Relaxed structures from a DFT study of SiHF3 adsorbed on Si-terminated Mo5Si3(110)

They can include metastable forms and reference structures, such as a clean host or a free molecule. Learned potentials proposed many of the starting structures, and made any amorphous part.

A slab (F3HMo30Si25), relaxed in rev-vdW-DF2 with the first 21 atoms held:
59
Lattice="10.0396 0 0 -0.743 10.012 0 0 0 25" pbc="T T F"
Si 9.141 0.834 6
Si 7.344 2.503 6
Si 5.547 4.172 6
Si 3.75 5.84 6
Si 1.953 7.509 6
Si 0.156 9.178 6
Mo 6.842 0.161 7.01
Mo 1.4 1.508 7.01
Mo 3.248 3.498 7.01
Mo 7.846 4.845 7.01
Mo -0.346 6.835 7.01
Mo 4.251 8.183 7.01
Si 4.121 0.834 7.129
Si 0.527 4.172 7.129
Si 6.973 7.509 7.129
Mo 8.93 2.409 8.058
Mo 5.758 2.597 8.058
Mo 5.335 5.746 8.058
Mo 2.164 5.935 8.058
Mo 1.741 9.083 8.058
Mo 8.61 9.272 8.058
Mo 5.002 0.016 9.433
Si 0.776 0.836 9.377
Si 7.467 0.833 9.377
Mo 3.24 1.652 9.433
Mo 1.408 3.353 9.432
Si 3.872 4.17 9.377
Si 7.222 4.173 9.376
Mo -0.354 4.99 9.432
Mo 7.853 6.691 9.433
Si 0.279 7.507 9.376
Si 3.628 7.51 9.377
Mo 6.092 8.327 9.433
Mo 8.946 2.426 10.724
Mo 5.74 2.579 10.722
Mo 5.353 5.764 10.722
Mo 2.148 5.917 10.724
Mo 1.759 9.103 10.722
Mo 8.593 9.253 10.723
Mo 6.84 0.158 11.736
Mo 1.403 1.51 11.735
Mo 3.247 3.496 11.735
Mo 7.847 4.847 11.733
Mo -0.347 6.834 11.734
Mo 4.254 8.185 11.736
Si 0.528 4.171 11.847
Si 4.121 0.835 11.852
Si 6.973 7.508 11.852
Si 9.141 0.833 12.752
Si 7.342 2.503 12.75
Si 5.547 4.171 12.754
Si 3.751 5.841 12.751
Si 1.953 7.512 12.75
Si 0.156 9.178 12.754
F 8.895 5.795 15.434
F 9.607 3.318 15.475
F 1.355 5.168 15.472
Si -0.082 4.769 16.012
H -0.099 4.788 17.479

A slab (F3HMo30Si25), relaxed in rev-vdW-DF2 with the first 21 atoms held:
59
Lattice="10.0396 0 0 -0.743 10.012 0 0 0 25" pbc="T T F"
Si 9.141 0.834 6
Si 7.344 2.503 6
Si 5.547 4.172 6
Si 3.75 5.84 6
Si 1.953 7.509 6
Si 0.156 9.178 6
Mo 6.842 0.161 7.01
Mo 1.4 1.508 7.01
Mo 3.248 3.498 7.01
Mo 7.846 4.845 7.01
Mo -0.346 6.835 7.01
Mo 4.251 8.183 7.01
Si 4.121 0.834 7.129
Si 0.527 4.172 7.129
Si 6.973 7.509 7.129
Mo 8.93 2.409 8.058
Mo 5.758 2.597 8.058
Mo 5.335 5.746 8.058
Mo 2.164 5.935 8.058
Mo 1.741 9.083 8.058
Mo 8.61 9.272 8.058
Mo 5.005 0.019 9.423
Si 7.465 0.845 9.377
Si 0.79 0.854 9.399
Mo 1.418 3.354 9.441
Si 3.868 4.168 9.4
Si 7.218 4.174 9.379
Mo -0.36 4.989 9.412
Mo 7.859 6.696 9.428
Si 0.278 7.502 9.376
Si 3.635 7.5 9.378
Mo 6.096 8.339 9.425
Mo 3.237 1.66 9.454
Mo 8.961 2.399 10.741
Mo 5.728 2.603 10.743
Mo 5.358 5.772 10.71
Mo 1.743 9.108 10.694
Mo 8.62 9.289 10.728
Mo 2.163 5.904 10.75
Mo 6.818 0.162 11.726
Mo 7.884 4.867 11.72
Mo -0.359 6.783 11.721
Mo 4.268 8.23 11.719
Si 4.128 0.837 11.817
Si 0.52 4.168 11.789
Si 6.972 7.524 11.831
Mo 3.282 3.526 11.854
Mo 1.383 1.494 11.97
Si 7.346 2.526 12.735
Si 1.975 7.535 12.714
Si 9.071 0.826 12.802
Si 5.599 4.238 12.774
Si 3.81 5.907 12.771
Si 0.103 9.07 12.756
H 1.787 0.396 13.349
Si 1.602 2.429 14.261
F 2.998 3.324 14.326
F 0.51 3.474 14.821
F 1.8 1.427 15.502

A slab (F3HMo30Si25), relaxed in rev-vdW-DF2 with the first 21 atoms held:
59
Lattice="10.0396 0 0 -0.743 10.012 0 0 0 25" pbc="T T F"
Si 9.141 0.834 6
Si 7.344 2.503 6
Si 5.547 4.172 6
Si 3.75 5.84 6
Si 1.953 7.509 6
Si 0.156 9.178 6
Mo 6.842 0.161 7.01
Mo 1.4 1.508 7.01
Mo 3.248 3.498 7.01
Mo 7.846 4.845 7.01
Mo -0.346 6.835 7.01
Mo 4.251 8.183 7.01
Si 4.121 0.834 7.129
Si 0.527 4.172 7.129
Si 6.973 7.509 7.129
Mo 8.93 2.409 8.058
Mo 5.758 2.597 8.058
Mo 5.335 5.746 8.058
Mo 2.164 5.935 8.058
Mo 1.741 9.083 8.058
Mo 8.61 9.272 8.058
Mo 5.002 0.017 9.433
Si 0.776 0.835 9.376
Si 7.467 0.832 9.376
Mo 3.24 1.652 9.434
Mo 1.408 3.353 9.433
Si 3.872 4.17 9.377
Si 7.221 4.173 9.377
Mo -0.354 4.99 9.433
Mo 7.854 6.691 9.431
Si 0.277 7.509 9.377
Si 3.627 7.51 9.376
Mo 6.091 8.327 9.432
Mo 8.947 2.428 10.723
Mo 5.742 2.578 10.722
Mo 5.352 5.763 10.724
Mo 2.145 5.916 10.721
Mo 1.758 9.102 10.724
Mo 8.594 9.255 10.724
Mo 6.841 0.161 11.733
Mo 1.403 1.51 11.734
Mo 3.247 3.497 11.736
Mo 7.848 4.846 11.735
Mo -0.347 6.834 11.735
Mo 4.251 8.184 11.732
Si 6.972 7.508 11.843
Si 4.122 0.834 11.853
Si 0.527 4.172 11.853
Si 9.142 0.837 12.753
Si 7.344 2.504 12.754
Si 5.547 4.171 12.753
Si 3.748 5.84 12.751
Si 1.953 7.507 12.754
Si 0.155 9.178 12.755
H 7.848 8.389 15.113
F 6.021 6.687 15.443
F 5.476 9.2 15.412
Si 6.58 8.129 15.806
F 6.781 8.193 17.377

A slab (F3HMo30Si25), relaxed in rev-vdW-DF2 with the first 21 atoms held:
59
Lattice="10.0396 0 0 -0.743 10.012 0 0 0 25" pbc="T T F"
Si 9.141 0.834 6
Si 7.344 2.503 6
Si 5.547 4.172 6
Si 3.75 5.84 6
Si 1.953 7.509 6
Si 0.156 9.178 6
Mo 6.842 0.161 7.01
Mo 1.4 1.508 7.01
Mo 3.248 3.498 7.01
Mo 7.846 4.845 7.01
Mo -0.346 6.835 7.01
Mo 4.251 8.183 7.01
Si 4.121 0.834 7.129
Si 0.527 4.172 7.129
Si 6.973 7.509 7.129
Mo 8.93 2.409 8.058
Mo 5.758 2.597 8.058
Mo 5.335 5.746 8.058
Mo 2.164 5.935 8.058
Mo 1.741 9.083 8.058
Mo 8.61 9.272 8.058
Mo 5.002 0.016 9.432
Si 0.776 0.835 9.376
Si 7.466 0.833 9.377
Mo 3.24 1.652 9.432
Mo 1.408 3.354 9.433
Si 3.873 4.17 9.376
Si 7.222 4.173 9.377
Mo -0.354 4.989 9.433
Mo 7.853 6.691 9.433
Si 0.278 7.507 9.377
Si 3.627 7.511 9.377
Mo 6.092 8.327 9.433
Mo 8.947 2.427 10.723
Mo 5.742 2.579 10.724
Mo 5.353 5.766 10.722
Mo 2.147 5.916 10.723
Mo 1.758 9.101 10.724
Mo 8.591 9.253 10.722
Mo 6.841 0.158 11.735
Mo 1.401 1.51 11.733
Mo 3.247 3.497 11.733
Mo 7.848 4.848 11.736
Mo -0.348 6.833 11.736
Mo 4.254 8.184 11.735
Si 4.122 0.834 11.847
Si 0.528 4.171 11.852
Si 6.972 7.509 11.852
Si 9.141 0.834 12.754
Si 7.345 2.503 12.752
Si 5.547 4.174 12.75
Si 3.75 5.84 12.754
Si 1.953 7.508 12.752
Si 0.153 9.177 12.75
F 2.393 2.446 15.42
F 4.904 1.867 15.481
F 2.409 9.996 15.476
Si 3.47 1.443 16.01
H 3.44 1.466 17.477
